Relaxed structures: P-31c Ti6O(10-10) on P63/mmc Mg(10-10)

1 cell of Ti6O(10-10) on 3 of Mg(10-10), with [1-210] along [0001]; the film is strained by +2.7% and −0.1% in the plane and −0.9% along its normal. The learned potential PET-MAD placed the film on the substrate, for up to three pairs of terminations. DFT then relaxed up to 6 Å on each side of the interface, with the rest of the substrate held and the rest of the film rigid, and the same atoms of each slab alone.

The interface (30 Mg, 6 O and 36 Ti atoms), relaxed in r2SCAN+rVV10:
72
Lattice="0 5.2365 0 -9.4253 0 0 0 0 38.4" pbc="T T F"
Mg -6.287 3.925 6.725
Mg -3.146 3.925 6.725
Mg -0.004 3.925 6.725
Mg -7.858 1.307 7.489
Mg -4.717 1.307 7.489
Mg -1.575 1.307 7.489
Mg -7.857 3.926 9.416
Mg -4.716 3.926 9.416
Mg -1.574 3.926 9.416
Mg -6.285 1.31 10.268
Mg -3.144 1.31 10.268
Mg -0.002 1.31 10.268
Mg -6.284 3.927 12.122
Mg -3.142 3.927 12.122
Mg 0 3.927 12.122
Mg -7.854 1.309 13.029
Mg -4.713 1.309 13.029
Mg -1.571 1.309 13.029
Mg -7.84 3.937 14.816
Mg -4.668 3.892 14.866
Mg -1.592 3.912 14.882
Mg -6.305 1.343 15.809
Mg -9.411 1.376 15.81
Mg -3.158 1.181 15.899
Mg -6.216 4.001 17.448
Mg -9.375 4.045 17.455
Mg -3.109 3.6 17.874
Mg -1.396 0.978 18.628
Mg -4.878 1.007 18.695
Mg -7.85 2.023 18.724
Ti -0.863 3.319 20.214
Ti -7.726 4.863 20.156
Ti -5.558 3.354 20.304
Ti -3.057 4.877 20.503
Ti -3.089 2.231 21.545
Ti -0.744 0.663 21.62
Ti -5.561 0.752 21.632
O -9.009 4.139 21.561
Ti -7.835 2.387 21.664
Ti -0.876 3.379 23.043
O -4.309 1.546 23.101
Ti -5.493 3.254 23.067
Ti -7.765 4.897 23.067
Ti -3.119 5.078 23.127
Ti -5.564 0.706 24.525
Ti -0.827 0.733 24.495
Ti -7.778 2.353 24.496
Ti -3.064 2.376 24.526
O -9.025 1.546 25.969
Ti -5.546 3.318 25.975
Ti -0.803 3.259 25.964
Ti -3.077 5.005 25.972
Ti -7.814 5.072 25.964
Ti -5.527 0.645 27.418
Ti -0.843 0.736 27.415
Ti -7.785 2.357 27.416
Ti -3.092 2.446 27.416
O -4.313 4.164 27.418
Ti -5.52 3.277 28.857
Ti -0.82 3.366 28.865
Ti -7.805 4.962 28.865
Ti -3.109 5.05 28.862
Ti -0.821 0.671 30.274
Ti -7.799 2.42 30.277
Ti -5.575 0.628 30.382
Ti -3.053 2.453 30.375
O -9.025 4.163 30.368
O -4.313 1.544 31.741
Ti -5.454 3.123 31.671
Ti -0.743 3.128 31.681
Ti -7.892 5.2 31.684
Ti -3.168 5.208 31.674

The strained slab of P-31c Ti6O(10-10) alone (6 O and 36 Ti atoms), relaxed in r2SCAN+rVV10:
42
Lattice="0 5.2365 0 -9.4253 0 0 0 0 25.6" pbc="T T F"
Ti -0.788 3.107 7.063
Ti -5.471 3.17 7.095
Ti -3.124 5.145 7.093
Ti -7.807 5.207 7.062
O -9.01 4.156 8.327
Ti -5.503 0.728 8.442
Ti -3.092 2.349 8.442
Ti -0.778 0.688 8.459
Ti -7.816 2.389 8.46
O -4.297 1.538 9.937
Ti -5.478 3.246 9.88
Ti -0.827 3.392 9.862
Ti -7.768 4.922 9.861
Ti -3.116 5.067 9.877
Ti -5.554 0.687 11.332
Ti -0.826 0.724 11.306
Ti -7.769 2.353 11.306
Ti -3.039 2.388 11.332
O -9.011 1.538 12.78
Ti -5.532 3.31 12.785
Ti -0.789 3.251 12.774
Ti -3.063 4.997 12.782
Ti -7.8 5.064 12.774
Ti -5.513 0.637 14.228
Ti -0.829 0.728 14.225
Ti -7.771 2.349 14.226
Ti -3.078 2.438 14.226
O -4.299 4.156 14.228
Ti -5.506 3.268 15.667
Ti -0.806 3.358 15.675
Ti -7.791 4.954 15.675
Ti -3.095 5.042 15.672
Ti -0.807 0.663 17.084
Ti -7.785 2.412 17.087
Ti -5.561 0.62 17.192
Ti -3.039 2.445 17.185
O -9.011 4.154 17.178
Ti -5.44 3.115 18.482
Ti -0.729 3.119 18.491
Ti -7.878 5.192 18.494
Ti -3.154 5.2 18.485
O -4.299 1.536 18.551

The interface (30 Mg, 6 O and 36 Ti atoms), relaxed in r2SCAN+rVV10:
72
Lattice="0 5.2365 0 -9.4253 0 0 0 0 38.4" pbc="T T F"
Mg -6.287 3.925 6.564
Mg -3.146 3.925 6.564
Mg -0.004 3.925 6.564
Mg -7.858 1.307 7.328
Mg -4.717 1.307 7.328
Mg -1.575 1.307 7.328
Mg -7.857 3.926 9.255
Mg -4.716 3.926 9.255
Mg -1.574 3.926 9.255
Mg -6.285 1.31 10.106
Mg -3.144 1.31 10.106
Mg -0.002 1.31 10.106
Mg -6.284 3.927 11.96
Mg -3.142 3.927 11.96
Mg 0 3.927 11.96
Mg -7.854 1.309 12.867
Mg -4.713 1.309 12.867
Mg -1.571 1.309 12.867
Mg -7.816 3.981 14.604
Mg -4.705 3.996 14.61
Mg -1.552 3.704 14.836
Mg -9.371 1.047 15.583
Mg -3.215 1.114 15.638
Mg -6.272 1.795 15.787
Mg -8.688 3.178 17.41
Mg -6.349 4.815 17.447
Mg -4.027 3.183 17.459
Mg -1.696 4.894 17.627
Mg -8.685 0.565 18.956
Mg -1.657 2.295 18.958
Ti -4.12 0.603 19.086
Ti -6.271 2.327 19.176
O -2.896 1.469 20.488
Ti -8.739 3.186 20.498
Ti -4.02 3.248 20.477
Ti -6.32 4.884 20.491
Ti -1.685 4.992 20.566
Ti -8.78 0.612 21.909
Ti -4.151 0.71 21.939
Ti -1.618 2.267 21.924
Ti -6.355 2.405 21.949
O -7.584 4.12 21.934
Ti -8.822 3.27 23.362
Ti -4.107 3.306 23.367
Ti -6.349 4.948 23.391
Ti -1.623 4.951 23.376
Ti -4.074 0.6 24.823
Ti -8.816 0.659 24.834
Ti -6.347 2.346 24.831
Ti -1.659 2.413 24.823
O -2.87 4.123 24.828
O -7.583 1.505 26.288
Ti -8.789 3.219 26.291
Ti -4.107 3.281 26.282
Ti -6.37 5.03 26.29
Ti -1.634 4.965 26.284
Ti -8.798 0.686 27.738
Ti -4.118 0.663 27.744
Ti -1.659 2.301 27.733
Ti -6.368 2.377 27.746
O -2.901 1.472 29.189
Ti -4.071 3.224 29.173
Ti -8.842 3.336 29.174
Ti -1.663 5.005 29.156
Ti -6.343 4.969 29.26
Ti -6.403 2.498 30.528
Ti -3.99 0.444 30.584
Ti -8.699 0.663 30.573
Ti -1.666 2.28 30.618
O -7.6 4.157 30.695
Ti -8.847 3.227 31.921
Ti -1.462 4.974 31.893

The strained slab of P-31c Ti6O(10-10) alone (6 O and 36 Ti atoms), relaxed in r2SCAN+rVV10:
42
Lattice="0 5.2365 0 -9.4253 0 0 0 0 25.92" pbc="T T F"
Ti -4.133 0.548 6.603
Ti -6.121 2.343 6.639
O -2.852 1.49 7.81
Ti -3.896 3.257 7.87
Ti -6.316 4.842 7.893
Ti -8.752 3.087 7.977
Ti -1.58 5.145 7.972
Ti -4.1 0.668 9.323
Ti -1.606 2.315 9.303
Ti -6.328 2.402 9.341
O -7.579 4.114 9.328
Ti -8.719 0.645 9.352
Ti -8.797 3.278 10.771
Ti -4.068 3.287 10.777
Ti -6.324 4.936 10.791
Ti -1.617 4.976 10.759
Ti -4.049 0.596 12.223
Ti -8.791 0.655 12.235
Ti -6.323 2.342 12.231
Ti -1.634 2.409 12.224
O -2.845 4.119 12.229
O -7.558 1.501 13.689
Ti -8.764 3.215 13.692
Ti -4.083 3.277 13.682
Ti -6.346 5.026 13.691
Ti -1.61 4.962 13.685
Ti -8.774 0.682 15.139
Ti -4.094 0.659 15.144
Ti -1.635 2.297 15.134
Ti -6.344 2.374 15.146
O -2.876 1.469 16.59
Ti -4.046 3.22 16.574
Ti -8.818 3.333 16.575
Ti -1.638 5.001 16.556
Ti -6.319 4.965 16.66
Ti -6.378 2.494 17.929
Ti -3.965 0.441 17.984
Ti -8.674 0.66 17.974
Ti -1.642 2.276 18.019
O -7.575 4.153 18.095
Ti -8.823 3.223 19.321
Ti -1.437 4.971 19.294

The interface (30 Mg, 6 O and 36 Ti atoms), relaxed in r2SCAN+rVV10:
72
Lattice="0 5.2365 0 -9.4253 0 0 0 0 38.4" pbc="T T F"
Mg -6.287 3.925 6.725
Mg -3.146 3.925 6.725
Mg -0.004 3.925 6.725
Mg -7.858 1.307 7.489
Mg -4.717 1.307 7.489
Mg -1.575 1.307 7.489
Mg -7.857 3.926 9.415
Mg -4.716 3.926 9.415
Mg -1.574 3.926 9.415
Mg -6.285 1.31 10.267
Mg -3.144 1.31 10.267
Mg -0.002 1.31 10.267
Mg -6.284 3.927 12.121
Mg -3.142 3.927 12.121
Mg 0 3.927 12.121
Mg -7.854 1.309 13.028
Mg -4.713 1.309 13.028
Mg -1.571 1.309 13.028
Mg -4.675 3.914 14.805
Mg -1.49 3.89 14.859
Mg -7.846 3.955 14.906
Mg -3.192 1.247 15.765
Mg -6.274 1.43 15.812
Mg -0.018 1.223 15.933
Mg -2.994 3.826 17.432
Mg -6.111 4.135 17.475
Mg -9.278 3.681 17.884
Mg -1.889 0.916 18.56
Mg -7.622 1.031 18.655
Mg -4.741 2.055 18.805
Ti -4.535 4.878 20.204
O -1.146 1.537 20.331
Ti -2.249 3.251 20.273
Ti -7.107 3.422 20.253
Ti -0.034 5.066 20.491
Ti -7.016 0.753 21.63
Ti -9.29 2.374 21.637
O -5.841 4.222 21.628
Ti -2.442 0.799 21.694
Ti -4.635 2.468 21.691
Ti -7.096 3.426 23.097
Ti -2.356 3.431 23.081
Ti -4.628 4.998 23.142
Ti -9.291 5.098 23.157
Ti -2.339 0.722 24.543
Ti -7.089 0.854 24.541
Ti -4.58 2.39 24.53
Ti -9.35 2.531 24.569
O -1.134 4.24 24.554
O -5.848 1.633 26.009
Ti -7.054 3.347 26.011
Ti -2.373 3.41 26.002
Ti -9.325 5.094 26.005
Ti -4.635 5.159 26.01
Ti -2.374 0.809 27.446
Ti -9.321 2.456 27.445
Ti -7.076 0.803 27.461
Ti -4.625 2.464 27.466
O -1.137 1.633 28.881
Ti -2.319 3.353 28.899
Ti -7.076 3.462 28.927
Ti -4.618 5.049 28.927
Ti -9.373 5.153 28.903
Ti -7.062 0.764 30.326
Ti -2.344 0.795 30.349
Ti -9.356 2.475 30.348
Ti -4.63 2.513 30.331
O -5.848 4.257 30.456
Ti -4.629 0.053 31.732
Ti -7.076 3.224 31.728
Ti -2.365 3.289 31.716
Ti -9.329 5.216 31.716

The strained slab of P-31c Ti6O(10-10) alone (6 O and 36 Ti atoms), relaxed in r2SCAN+rVV10:
42
Lattice="0 5.2365 0 -9.4253 0 0 0 0 25.6" pbc="T T F"
Ti -9.384 0.038 7.117
Ti -4.656 0.07 7.121
O -1.105 1.631 7.07
Ti -6.98 3.193 7.122
Ti -2.249 3.225 7.116
Ti -2.356 0.736 8.411
Ti -9.279 2.526 8.413
O -5.817 4.249 8.407
Ti -7.02 0.78 8.505
Ti -4.613 2.483 8.505
Ti -2.305 3.364 9.924
Ti -7.049 3.453 9.923
Ti -4.586 5.047 9.923
Ti -9.329 5.137 9.924
Ti -2.326 0.724 11.357
Ti -7.071 0.842 11.366
Ti -4.564 2.421 11.366
Ti -9.307 2.541 11.359
O -1.104 4.25 11.368
O -5.818 1.631 12.824
Ti -7.024 3.345 12.826
Ti -2.342 3.408 12.817
Ti -9.294 5.092 12.82
Ti -4.605 5.157 12.825
Ti -7.045 0.801 14.277
Ti -2.343 0.807 14.261
Ti -9.29 2.454 14.26
Ti -4.594 2.462 14.281
O -1.107 1.632 15.696
Ti -2.289 3.351 15.715
Ti -7.046 3.46 15.742
Ti -4.587 5.048 15.742
Ti -9.343 5.151 15.718
Ti -7.031 0.762 17.141
Ti -4.6 2.511 17.147
Ti -2.313 0.793 17.164
Ti -9.326 2.473 17.163
O -5.818 4.255 17.271
Ti -4.598 0.052 18.548
Ti -7.045 3.222 18.543
Ti -2.335 3.288 18.531
Ti -9.298 5.214 18.531
